Relaxed structures: SrGeF6

One point defect at a time was put into SrGeF6: F vacancy; Sr vacancy. The perfect cell has 32 atoms. Its lattice was held, and the atoms relaxed.

SrGeF6 (R-3), relaxed in r2SCAN:
{"group": "R-3", "cell": {"a": 5.307, "c": 14.741}, "sites": [["F", "18f", 0.0139, 0.2829, 0.429], ["Ge", "3b", 0, 0, 0.5], ["Sr", "3a", 0, 0, 0]]}

A neutral F vacancy in SrGeF6 (R-3), 32-atom cell, spin-polarized, relaxed in r2SCAN (doubtful: the result may have an error that comes from the set-up or the analysis):
31
Lattice="-5.307 -3.064 4.9135 0 6.128 4.9135 -5.307 3.064 -4.9135" pbc="T T T"
Ge -5.185 5.946 -2.401
F -4.184 1.298 -1.57
F -7.4 2.95 -1.356
F -4.326 4.736 -1.395
F -5.801 4.434 1.159
F -8.564 -0.494 1.319
F -3.269 6.143 1.294
F -9.088 2.892 1.376
F -6.716 7.799 1.436
F -3.586 -0.024 1.469
F -0.653 1.594 1.535
F -6.13 1.825 1.571
Ge -5.171 3.232 2.409
Ge -2.646 7.396 2.424
Ge -2.872 -1.32 2.486
F -6.71 3.628 3.34
F -4.33 -1.331 3.544
F -7.28 -0.515 3.514
F -9.712 4.213 3.454
F -4.363 4.504 3.487
F -1.947 6.16 3.513
F -7.499 6.537 3.509
F -1.281 2.932 3.631
F -4.886 1.959 3.859
Sr -7.404 1.674 4.543
Sr -10.552 6.016 4.869
Sr -5.556 6.101 4.907
Sr -2.727 1.668 5.108
F -3.637 3.557 6.344
F -5.993 1.063 6.392
F -6.424 4.34 6.361

A neutral F vacancy in SrGeF6 (R-3), 32-atom cell, spin-polarized, relaxed in PBEsol:
31
Lattice="-5.6529 -3.2637 4.8572 0 6.5274 4.8572 -5.6529 3.2637 -4.8572" pbc="T T T"
Ge -2.87 1.647 -2.389
F -4.352 1.434 -1.382
F -7.941 2.945 -1.359
F -4.745 5.391 -1.363
Sr -8.441 4.848 0.041
F -6.398 4.521 1.242
F -6.189 1.86 1.327
F -9.415 -0.468 1.392
F -3.761 -0.505 1.411
F -0.581 1.855 1.417
F -9.894 3.459 1.381
F -3.371 6.79 1.398
F -7.043 8.319 1.395
Ge -5.496 3.287 2.356
Ge -0.045 3.253 2.429
Ge -8.507 8.111 2.448
F -7.019 3.213 3.39
F -10.808 4.649 3.444
F -4.317 -1.888 3.5
F -8.022 -0.228 3.533
F -4.699 2.039 3.528
F -1.499 3.049 3.476
F -4.896 4.697 3.457
F -7.598 6.933 3.483
F -1.972 7.029 3.54
Sr -8.358 1.824 4.71
Sr -5.667 6.47 4.852
Sr -0.045 6.501 4.881
F -6.648 1.119 6.222
F -3.413 3.481 6.258
F -7.037 5.121 6.317

A neutral Sr vacancy in SrGeF6 (R-3), 32-atom cell, spin-polarized, relaxed in r2SCAN:
{"group": "R-3", "cell": {"a": 10.614, "c": 14.741}, "sites": [["F", "18f", 0.0056, 0.8648, 0.5709], ["F", "18f", 0.0084, 0.3629, 0.5678], ["F", "18f", 0.0246, 0.8245, 0.9027], ["F", "18f", 0.0359, 0.1933, 0.7595], ["Ge", "3b", 0, 0, 0.5], ["Ge", "9d", 0, 0.5, 0.5], ["Sr", "9e", 0, 0.5, 0]]}

A neutral Sr vacancy in SrGeF6 (R-3), 32-atom cell, spin-polarized, relaxed in PBEsol:
{"group": "R-3", "cell": {"a": 11.306, "c": 14.571}, "sites": [["F", "18f", 0.0056, 0.71, 0.7807], ["F", "18f", 0.0216, 0.1401, 0.428], ["F", "18f", 0.0414, 0.2283, 0.7472], ["F", "18f", 0.0779, 0.8901, 0.9059], ["Ge", "3b", 0, 0, 0.5], ["Ge", "9d", 0, 0.5, 0.5], ["Sr", "9e", 0, 0.5, 0]]}
